Relaxed structures from a DFT study of interstitial H near the interface of amorphous HfO2 on amorphous Al2O3

They can include metastable forms and reference structures, such as a clean host or a free molecule. Learned potentials proposed many of the starting structures, and made any amorphous part.

A periodic cell (Al52HHf40O158, charge -1), relaxed in r2SCAN:
251
Lattice="11 0 0 0 11 0 0 0 23.3476" pbc="T T T"
Al 1.528 1.961 0.031
Al 7.748 5.681 0.044
Al 3.305 7.262 0.001
O 0.759 4.524 0.133
Hf 10.988 6.589 0.17
Hf 4.881 2.28 0.418
O 2.2 0.425 0.499
Hf 1.312 9.668 0.493
O 9.682 2.971 0.573
O 3.74 5.565 0.551
Hf 8.1 1.701 0.677
O 7.152 7.251 0.652
Hf 4.752 10.113 0.764
Hf 8.113 8.935 1.113
O 1.717 7.677 1.161
O 10.071 8.22 1.176
O 4.491 7.854 1.271
O 8.632 10.946 1.52
O 7.406 5.01 1.666
O 1.117 2.142 1.783
Hf 5.372 5.888 1.824
O 4.435 1.025 1.87
O 5.042 3.753 1.937
O 6.348 9.753 1.929
O 10.099 5.665 2.019
Hf 0.002 3.839 2.183
O 3.258 9.912 2.155
O 0.777 10.016 2.47
O 7.05 1.759 2.588
Hf 2.381 0.756 2.706
Hf 2.99 8.047 2.955
O 1.568 4.553 3.065
Hf 10.736 8.352 3.152
O 8.508 9.041 3.21
O 3.964 6.328 3.326
Hf 8.422 5.309 3.367
Hf 7.438 10.916 3.366
O 6.606 6.524 3.534
O 9.543 3.539 3.606
Hf 5.352 2.711 3.665
O 1.311 7.256 3.736
O 3.58 1.807 4.077
O 9.485 6.981 4.213
O 7.076 3.988 4.363
O 9.016 0.607 4.492
O 1.328 0.922 4.459
O 4.505 4.273 4.611
Hf 2.591 5.246 4.573
O 3.388 8.878 4.698
Hf 7.515 7.972 4.752
O 6.495 9.825 4.858
O 10.806 9.163 5.01
Hf 8.417 2.537 5.076
O 6.487 1.602 5.17
Hf 10.819 0.121 5.449
O 1.954 3.558 5.554
Hf 5.717 5.611 5.606
O 7.771 6.059 5.74
O 5.797 7.638 5.885
Hf 4.698 9.338 6.024
O 4.215 0.322 6.122
Hf 2.655 1.66 6.055
O 10.052 5.08 6.135
O 1.314 6.065 6.058
Hf 10.526 7.196 6.099
O 10.328 2.118 6.195
O 8.64 8.57 6.274
O 3.808 6.007 6.398
O 1.453 0.037 6.823
O 8.111 3.188 6.937
O 4.38 2.861 7.011
Hf 0.646 4.129 6.986
Hf 5.698 1.289 7.174
O 0.94 8.221 7.321
O 9.929 10.642 7.389
O 7.768 0.84 7.489
O 6.267 5.049 7.496
Hf 8.425 5.12 7.484
Hf 7.939 9.853 7.56
Hf 2.554 6.96 7.675
O 5.899 10.162 7.728
O 1.633 2.434 7.816
O 3.693 8.729 7.8
O 9.627 6.897 7.883
Hf 9.463 1.803 8.079
Hf 0.668 9.956 8.341
O 10.09 3.814 8.432
O 1.508 5.326 8.398
Hf 4.918 4.046 8.628
O 3.902 0.828 8.723
O 6.048 2.375 8.934
O 4.125 5.917 9.272
O 0.013 0.828 9.366
O 8.394 9.247 9.354
Hf 4.289 9.94 9.401
O 8.362 5.475 9.543
Hf 2.218 1.676 9.609
O 3.203 3.527 9.67
O 2.135 10.348 9.739
O 2.239 7.312 9.932
Hf 9.442 7.332 9.862
O 0 8.684 9.903
O 8.875 2.171 9.992
O 5.793 8.447 10
Hf 2.188 5.218 10.281
Hf 9.575 4.049 10.512
O 5.836 10.935 10.464
O 0.8 3.771 10.559
O 5.601 3.99 10.791
Hf 5.573 1.891 10.861
Hf 4.528 7.141 10.855
O 10.527 6.034 11.003
Hf 7.247 9.595 11.052
O 3.641 8.961 11.228
Hf 10.192 0.844 11.286
O 3.693 1.537 11.269
Hf 1.522 8.886 11.339
O 8.375 7.858 11.487
O 1.271 1.436 11.598
O 8.248 0.258 11.757
O 8.228 4.415 12.044
O 3.21 5.93 11.993
O 6.13 6.485 12.022
O 10.157 2.7 12.116
Al 6.497 4.742 12.058
O 10.974 10.102 12.087
Al 0.865 3.167 12.233
Al 2.725 1.194 12.736
O 6.457 2.051 12.682
Al 10.735 6.258 12.764
O 1.108 7.433 12.813
Al 7.478 7.312 12.961
O 6.829 9.075 12.985
O 0.635 4.764 13.104
O 2.114 10.437 13.217
Al 8.108 1.299 13.315
O 2.221 2.888 13.384
O 4.243 0.609 13.629
O 9.054 6.309 13.552
Al 2.72 6.577 13.607
O 9.817 0.712 13.667
O 6.554 4.543 13.851
Al 0.32 10.636 13.863
Al 8.349 4.507 13.963
O 3.523 8.163 13.974
Al 5.615 1.515 14.173
Al 3.572 9.99 14.249
O 8.607 2.773 14.291
O 7.005 0.442 14.519
O 4.355 5.818 14.461
Al 1.501 4.067 14.69
O 6.729 7.269 14.718
Al 6.808 9.675 14.655
O 0.845 1.161 14.907
Al 10.2 2.078 14.91
Al 4.87 7.487 14.995
Al 5.354 4.558 15.126
O 1.939 5.815 15.063
O 10.805 9.576 15.173
O 10.806 3.772 15.331
O 5.152 9.462 15.276
O 5.2 2.734 15.408
O 8.201 9.139 15.606
O 8.397 5.163 15.787
O 3.074 10.812 15.766
Al 8.175 7.262 15.88
O 2.38 3.171 16.004
Al 2.17 1.326 16.055
O 9.955 7.033 16.186
O 9.616 1.163 16.312
Al 10.226 5.152 16.427
Al 9.271 10.373 16.367
Al 0.032 8.411 16.475
O 4.239 7.283 16.65
Al 2.292 6.227 16.803
O 5.826 4.851 16.863
Al 4.282 10.29 17.017
O 1.591 7.875 17.14
Al 5.497 2.342 17.187
O 7.234 2.802 17.346
Al 7.608 4.609 17.309
O 0.735 5.425 17.317
O 5.323 0.659 17.447
O 7.282 7.168 17.446
Al 8.502 1.612 17.565
O 10.352 9.672 17.601
O 7.962 10.944 17.611
O 2.536 1.522 17.759
Al 2.561 3.359 17.797
Al 5.542 7.597 17.786
O 9.582 4.327 17.923
O 3.194 5.136 17.905
O 5.426 9.298 17.99
O 2.877 10.055 18.187
O 4.428 3.135 18.433
Al 4.91 4.94 18.467
Al 2.058 8.631 18.676
Al 6.703 10.329 18.677
O 1.185 3.463 18.963
Al 0.171 4.939 18.986
O 7.569 5.096 19.03
O 9.139 2.034 19.119
O 5.288 6.564 19.158
Al 7.894 6.993 19.23
Al 10.705 10.342 19.215
Al 2.74 0.488 19.277
O 9.619 6.871 19.285
O 7.423 8.888 19.513
O 0.882 0.59 19.579
Al 8.803 3.833 19.576
O 0.621 8.916 19.668
O 1.083 6.218 19.877
O 3.033 7.946 19.932
O 6.678 0.43 20.162
Al 1.017 2.251 20.248
O 2.777 1.97 20.342
O 5.334 4.443 20.298
Al 10.863 7.445 20.302
O 9.37 10.685 20.257
O 3.95 10.648 20.435
Al 8.267 1.258 20.496
Al 3.966 3.223 20.486
O 10.259 4.195 20.542
O 7.796 3.032 20.811
Al 2.628 6.353 20.755
Al 5.672 6.13 20.989
O 7.217 7.004 20.972
O 2.959 4.588 21.125
Al 3.945 8.95 21.142
Al 7.14 8.74 21.247
Al 5.352 0.365 21.477
O 5.102 2.29 21.531
Al 6.414 3.583 21.654
O 4.299 7.038 21.695
O 5.59 9.424 21.844
O 0.519 2.411 21.962
O 10.639 7.711 21.983
Al 9.514 10.49 21.991
O 8.72 1.044 22.206
Al 10.327 3.829 22.397
O 6.329 5.199 22.423
O 1.923 6.445 22.411
O 8.281 9.327 22.446
H 4.079 0.418 22.736
O 0.049 10.446 22.661
O 9.365 5.385 22.776
O 3.09 9.053 22.752
Al 2.533 4.689 22.922
O 6.187 0.572 23.248
O 2.995 2.976 23.252
O 6.75 2.996 23.323

A periodic cell (Al52HHf40O158, charge -1), relaxed in r2SCAN:
251
Lattice="11 0 0 0 11 0 0 0 23.3476" pbc="T T T"
Al 7.854 5.742 0.016
Al 3.32 7.18 0.038
O 0.795 4.514 0.151
Hf 0.108 6.553 0.229
Hf 4.682 2.264 0.312
Hf 1.195 9.497 0.364
O 9.689 3.114 0.512
O 2.412 0.151 0.58
O 3.701 5.514 0.634
O 7.189 7.266 0.645
Hf 8.206 1.855 0.826
Hf 4.519 10.007 1.007
O 10.106 8.268 1.128
Hf 8.108 8.956 1.069
O 1.759 7.618 1.191
O 4.432 7.864 1.353
O 8.634 10.991 1.485
O 7.519 4.959 1.596
O 0.949 1.916 1.702
O 6.348 9.848 1.776
O 5.079 3.766 1.945
Hf 5.353 5.784 1.864
O 4.423 1.175 2.022
O 10.236 5.685 2.031
Hf 0.097 3.781 2.137
O 0.908 9.829 2.386
O 7.122 1.772 2.667
O 3.466 9.954 2.717
Hf 2.371 0.738 2.761
O 1.679 4.387 3.042
Hf 2.918 8.009 3.085
Hf 10.694 8.269 3.131
O 8.46 9.01 3.156
Hf 8.448 5.256 3.34
O 3.941 6.3 3.367
Hf 7.406 10.876 3.353
O 9.56 3.479 3.522
O 6.613 6.448 3.499
Hf 5.277 2.616 3.614
O 1.22 7.134 3.714
O 3.47 1.841 4.15
O 9.431 6.951 4.199
O 7.098 3.973 4.342
O 8.965 0.529 4.502
O 1.265 0.849 4.453
O 4.509 4.215 4.597
Hf 2.603 5.168 4.597
Hf 7.465 7.926 4.726
O 6.356 9.743 4.71
Hf 8.381 2.493 5.027
O 3.198 8.508 4.992
O 10.79 9.124 4.962
O 6.435 1.57 5.169
Hf 10.772 0.078 5.473
O 1.895 3.523 5.574
Hf 5.715 5.544 5.611
O 7.747 6.05 5.758
O 5.752 7.578 5.856
Hf 4.641 9.279 6.017
O 4.163 0.257 6.081
Hf 2.615 1.63 6.092
O 10.056 5.088 6.126
O 1.33 6.056 6.059
Hf 10.529 7.185 6.092
O 10.284 2.066 6.17
O 8.579 8.611 6.216
O 3.818 5.835 6.482
O 1.413 0.013 6.837
O 8.11 3.17 6.89
O 4.315 2.81 6.991
Hf 0.635 4.139 7.016
Hf 5.647 1.244 7.163
O 0.916 8.206 7.328
O 9.901 10.614 7.407
O 7.726 0.822 7.508
O 6.273 4.995 7.502
Hf 8.416 5.104 7.475
Hf 7.919 9.835 7.577
Hf 2.563 6.949 7.652
O 5.877 10.119 7.676
O 1.583 2.431 7.837
O 3.702 8.694 7.844
O 9.584 6.927 7.859
Hf 9.426 1.797 8.064
O 10.062 3.808 8.415
O 1.484 5.349 8.413
Hf 0.642 9.933 8.366
Hf 4.854 4.04 8.585
O 3.852 0.793 8.668
O 5.986 2.372 8.903
O 4.102 5.909 9.284
O 10.986 0.817 9.369
O 8.384 9.242 9.369
Hf 4.271 9.935 9.416
O 8.362 5.478 9.532
Hf 2.2 1.66 9.608
O 3.17 3.519 9.681
O 2.115 10.341 9.751
O 2.23 7.318 9.948
Hf 9.421 7.329 9.863
O 10.983 8.677 9.924
O 8.849 2.18 9.982
O 5.782 8.455 10.009
Hf 2.171 5.232 10.296
O 5.848 10.954 10.409
Hf 9.563 4.05 10.512
O 0.767 3.791 10.558
O 5.599 3.997 10.774
Hf 5.582 1.909 10.855
Hf 4.516 7.142 10.857
O 10.514 6.045 11.007
Hf 7.234 9.607 11.058
O 3.704 1.504 11.244
O 3.636 8.968 11.237
Hf 10.178 0.844 11.283
Hf 1.516 8.891 11.358
O 8.358 7.865 11.488
O 1.269 1.45 11.587
O 8.236 0.272 11.76
O 8.227 4.43 12.039
Al 6.493 4.752 12.047
O 3.2 5.943 12.01
O 6.12 6.496 12.017
O 10.146 2.694 12.113
O 10.962 10.116 12.098
Al 0.853 3.177 12.226
Al 2.727 1.213 12.725
O 6.451 2.075 12.681
Al 10.728 6.27 12.768
O 1.101 7.444 12.829
Al 7.463 7.326 12.966
O 6.816 9.093 12.988
O 0.619 4.769 13.104
O 2.114 10.448 13.195
Al 8.104 1.327 13.317
O 2.231 2.916 13.356
O 4.229 0.644 13.647
O 9.048 6.332 13.553
Al 2.73 6.597 13.631
O 9.799 0.718 13.69
O 6.556 4.589 13.842
Al 0.323 10.664 13.863
Al 8.345 4.535 13.965
O 3.519 8.191 13.989
Al 5.608 1.549 14.186
O 8.612 2.802 14.287
Al 3.559 10.013 14.251
O 7.003 0.473 14.514
O 4.351 5.866 14.479
Al 1.506 4.077 14.682
O 6.733 7.295 14.725
Al 6.818 9.709 14.657
O 0.86 1.196 14.864
Al 10.206 2.109 14.906
Al 4.877 7.533 15.013
Al 5.368 4.613 15.13
O 1.927 5.827 15.075
O 10.82 9.624 15.202
O 10.814 3.797 15.34
O 5.161 9.495 15.277
O 5.205 2.807 15.376
O 8.219 9.169 15.595
O 8.397 5.191 15.778
O 3.039 10.788 15.768
Al 8.195 7.285 15.864
Al 2.176 1.331 16.038
O 2.382 3.187 15.996
O 9.967 7.063 16.188
O 9.664 1.217 16.332
Al 9.316 10.415 16.333
Al 10.215 5.162 16.433
Al 0.041 8.439 16.498
O 4.298 7.357 16.676
Al 2.233 6.23 16.82
O 5.829 4.893 16.876
Al 4.334 10.286 16.986
O 1.607 7.902 17.149
Al 5.488 2.396 17.152
O 5.277 0.721 17.28
O 7.232 2.843 17.343
Al 7.617 4.654 17.328
O 0.687 5.486 17.358
O 7.355 7.157 17.461
Al 8.514 1.666 17.565
O 10.329 9.684 17.619
O 8.004 10.988 17.557
O 2.474 1.53 17.745
Al 2.528 3.37 17.801
Al 5.61 7.609 17.802
O 9.532 4.363 17.924
O 3.169 5.171 17.905
O 5.542 9.333 18.006
O 2.957 10.048 18.187
O 4.398 3.16 18.396
Al 4.883 4.968 18.473
Al 2.12 8.635 18.684
Al 6.903 10.235 18.66
O 1.124 3.523 18.94
Al 0.111 5.037 19.04
O 7.58 5.133 19.067
Al 2.683 0.487 19.249
O 9.1 2.061 19.15
O 5.314 6.582 19.167
Al 8.022 6.977 19.24
Al 10.685 10.361 19.225
O 7.73 8.872 19.445
O 0.853 0.613 19.544
O 9.747 6.841 19.467
Al 8.747 3.838 19.622
O 0.671 8.969 19.654
O 3.054 7.889 19.948
O 1.108 6.232 19.967
O 6.74 0.365 20.067
Al 0.989 2.287 20.197
O 2.739 1.982 20.279
O 5.3 4.453 20.294
Al 0.005 7.539 20.445
O 9.457 10.79 20.383
Al 8.226 1.303 20.549
Al 3.975 3.19 20.461
O 10.216 4.234 20.547
O 3.757 10.604 20.519
Al 2.683 6.282 20.787
O 7.729 3.04 20.858
O 7.283 7.036 20.939
Al 5.77 6.101 20.981
O 2.903 4.505 21.107
Al 3.984 8.861 21.143
Al 5.285 0.261 21.201
Al 7.288 8.763 21.155
O 5.123 2.097 21.282
O 5.679 9.357 21.47
Al 6.281 3.511 21.733
O 4.346 6.949 21.733
O 0.446 2.402 21.899
O 0.084 8.085 22.15
Al 9.566 10.654 22.122
O 8.518 1.04 22.316
Al 10.404 3.885 22.347
O 6.566 5.159 22.357
O 1.966 6.364 22.437
O 8.403 9.337 22.416
H 4.726 3.875 22.65
O 9.506 5.568 22.728
O 3.127 8.972 22.786
Al 2.59 4.524 22.92
O 0.096 10.964 22.897
O 5.124 0.346 22.991
O 2.745 2.732 23.239
Al 1.309 1.536 23.297
O 6.652 2.654 23.316

A periodic cell (Al52HHf40O158, charge +1), relaxed in r2SCAN:
251
Lattice="11 0 0 0 11 0 0 0 23.3476" pbc="T T T"
O 0.746 4.517 0.134
Hf 0.056 6.547 0.238
Hf 1.165 9.47 0.324
O 2.37 0.172 0.499
O 9.659 3.082 0.499
O 3.782 5.415 0.496
Hf 4.652 2.544 0.585
O 7.124 7.27 0.652
Hf 8.165 1.841 0.81
Hf 4.524 9.918 0.979
O 1.773 7.577 1.143
O 10.098 8.274 1.136
Hf 8.103 8.957 1.068
O 4.441 7.831 1.297
O 8.64 0.007 1.493
O 7.486 4.976 1.58
O 0.979 1.944 1.696
O 6.345 9.932 1.656
Hf 5.381 5.902 1.87
O 4.398 1.244 1.984
O 10.2 5.674 2.009
O 5.088 3.851 2.057
Hf 0.076 3.793 2.154
O 0.955 9.806 2.363
O 7.047 1.779 2.615
O 3.494 9.959 2.634
Hf 2.348 0.741 2.764
O 1.651 4.417 3.044
Hf 2.852 8.028 3.076
O 8.416 9.03 3.143
Hf 10.649 8.322 3.159
Hf 8.424 5.267 3.334
O 3.885 6.322 3.31
Hf 7.412 10.919 3.374
O 9.549 3.5 3.531
O 6.593 6.475 3.485
Hf 5.303 2.648 3.745
O 1.164 7.168 3.697
O 3.48 1.84 4.142
O 9.398 6.965 4.184
O 1.256 0.856 4.433
O 7.097 3.983 4.36
O 8.962 0.572 4.497
O 4.498 4.255 4.644
Hf 2.589 5.183 4.618
O 6.312 9.757 4.643
Hf 7.437 7.95 4.736
O 3.163 8.586 4.941
O 10.756 9.168 4.963
Hf 8.404 2.53 5.078
O 6.462 1.57 5.17
Hf 10.772 0.113 5.5
O 1.895 3.53 5.572
Hf 5.689 5.579 5.684
O 7.716 6.084 5.781
O 5.725 7.613 5.844
O 1.291 6.065 6.046
Hf 4.607 9.307 6.013
O 4.175 0.285 6.068
Hf 2.628 1.649 6.126
O 10.021 5.093 6.134
Hf 10.492 7.187 6.101
O 10.278 2.097 6.187
O 8.556 8.647 6.204
O 3.779 5.917 6.454
O 1.411 0.032 6.832
O 8.082 3.184 6.927
O 4.335 2.824 7.01
Hf 0.615 4.138 7.017
Hf 5.643 1.242 7.214
O 0.882 8.223 7.314
O 9.899 10.631 7.413
O 7.722 0.828 7.53
O 6.248 5.023 7.546
Hf 8.397 5.122 7.505
Hf 7.918 9.843 7.604
Hf 2.515 6.977 7.669
O 5.876 10.114 7.659
O 1.586 2.441 7.836
O 3.673 8.717 7.826
O 9.553 6.949 7.862
Hf 9.419 1.806 8.104
O 10.052 3.817 8.426
O 1.478 5.34 8.4
Hf 0.636 9.948 8.379
O 3.851 0.785 8.64
Hf 4.864 4.032 8.662
O 5.992 2.356 8.942
O 4.105 5.907 9.305
O 10.983 0.828 9.375
O 8.391 9.254 9.39
Hf 4.268 9.926 9.42
Hf 2.205 1.666 9.615
O 8.364 5.489 9.552
O 3.156 3.529 9.688
O 2.118 10.352 9.753
O 2.196 7.325 9.906
Hf 9.42 7.339 9.88
O 10.978 8.697 9.922
O 8.844 2.188 10.005
O 5.789 8.454 10.003
Hf 2.156 5.252 10.297
O 5.849 10.944 10.401
Hf 9.572 4.059 10.533
O 0.763 3.796 10.557
O 5.603 3.984 10.798
Hf 5.616 1.886 10.894
Hf 4.547 7.131 10.869
O 10.525 6.057 11.012
Hf 7.235 9.607 11.076
O 3.721 1.503 11.225
O 3.634 8.95 11.225
Hf 10.181 0.845 11.304
Hf 1.517 8.893 11.354
O 8.366 7.87 11.504
O 1.284 1.453 11.581
O 8.231 0.277 11.774
O 3.197 5.964 11.998
O 6.136 6.486 12.031
O 10.161 2.697 12.126
O 8.239 4.432 12.058
Al 6.504 4.74 12.072
O 10.978 10.12 12.103
Al 0.869 3.178 12.224
Al 2.747 1.214 12.713
O 6.479 2.089 12.712
Al 10.737 6.278 12.776
O 1.108 7.456 12.828
Al 7.477 7.322 12.981
O 6.814 9.087 13.002
O 0.64 4.779 13.096
O 2.132 10.457 13.202
Al 8.121 1.326 13.342
O 2.252 2.918 13.348
O 4.268 0.635 13.608
O 9.061 6.334 13.57
Al 2.731 6.615 13.617
O 9.818 0.72 13.688
O 6.57 4.573 13.866
Al 0.342 10.667 13.868
Al 8.362 4.533 13.984
O 3.543 8.196 13.984
Al 5.627 1.54 14.194
Al 3.587 10.02 14.24
O 8.63 2.8 14.31
O 7.017 0.467 14.538
O 4.363 5.85 14.472
Al 1.523 4.102 14.663
O 6.743 7.291 14.742
Al 6.829 9.7 14.67
O 0.875 1.205 14.865
Al 10.228 2.114 14.908
Al 4.887 7.515 15.006
Al 5.368 4.592 15.134
O 1.943 5.852 15.063
O 10.833 9.631 15.209
O 10.838 3.807 15.339
O 5.171 9.493 15.299
O 5.217 2.772 15.415
O 8.232 9.163 15.607
O 3.103 10.853 15.749
O 8.424 5.192 15.799
Al 8.211 7.285 15.877
Al 2.2 1.366 16.014
O 2.414 3.217 15.97
O 9.986 7.062 16.204
O 9.681 1.208 16.328
Al 9.335 10.407 16.335
Al 10.258 5.181 16.428
Al 0.058 8.439 16.495
O 4.279 7.315 16.669
Al 2.308 6.267 16.797
O 5.847 4.891 16.878
Al 4.338 10.303 16.983
O 1.621 7.913 17.149
Al 5.522 2.374 17.18
Al 7.63 4.675 17.333
O 0.755 5.483 17.336
O 5.341 0.692 17.414
O 7.258 2.853 17.369
O 7.353 7.16 17.472
Al 8.534 1.658 17.553
O 10.343 9.675 17.627
O 8.026 10.98 17.58
O 2.503 1.566 17.725
Al 2.538 3.407 17.759
Al 5.602 7.605 17.788
O 9.608 4.401 17.948
O 3.2 5.181 17.914
O 5.493 9.315 18
O 2.931 10.073 18.153
O 4.413 3.164 18.41
Al 4.913 4.983 18.453
Al 6.822 10.291 18.622
Al 2.118 8.657 18.675
O 1.19 3.53 18.953
Al 0.186 5.026 19.006
O 9.138 2.07 19.131
O 7.622 5.138 19.079
Al 2.673 0.507 19.204
O 5.333 6.589 19.172
Al 10.691 10.372 19.217
Al 7.981 7.009 19.269
O 0.851 0.639 19.52
O 9.689 6.967 19.533
O 7.578 8.894 19.488
Al 8.835 3.862 19.587
O 0.699 9.006 19.685
O 1.106 6.271 19.935
O 3.077 7.918 19.927
O 6.725 0.438 20.052
Al 1.006 2.293 20.196
O 2.757 1.963 20.302
Al 3.986 3.199 20.341
O 5.361 4.45 20.268
O 9.46 10.794 20.387
Al 8.278 1.288 20.52
O 10.285 4.264 20.537
Al 0.003 7.577 20.451
O 3.792 10.616 20.461
Al 2.688 6.307 20.734
O 7.896 3.062 20.903
Al 5.734 6.094 20.982
O 7.246 7.022 21.026
Al 5.269 0.358 21.13
O 2.988 4.528 21.085
Al 3.998 8.888 21.134
Al 7.232 8.768 21.203
O 5.139 2.219 21.271
Al 6.392 3.474 21.611
O 5.668 9.473 21.633
O 4.347 6.994 21.716
O 0.45 2.413 21.898
Al 9.538 10.64 22.128
O 0.099 8.105 22.173
O 8.431 0.991 22.313
Al 10.356 3.885 22.333
O 6.407 5.075 22.412
O 1.949 6.34 22.392
O 8.41 9.303 22.423
O 9.441 5.563 22.718
H 3.683 0.485 22.799
O 3.108 8.971 22.765
O 4.674 0.479 22.893
Al 2.489 4.572 22.853
O 0.05 10.972 22.919
O 2.796 2.81 23.219
Al 1.266 1.553 23.295
O 6.55 2.63 23.277
Al 7.776 5.744 23.325
Al 3.307 7.139 23.342
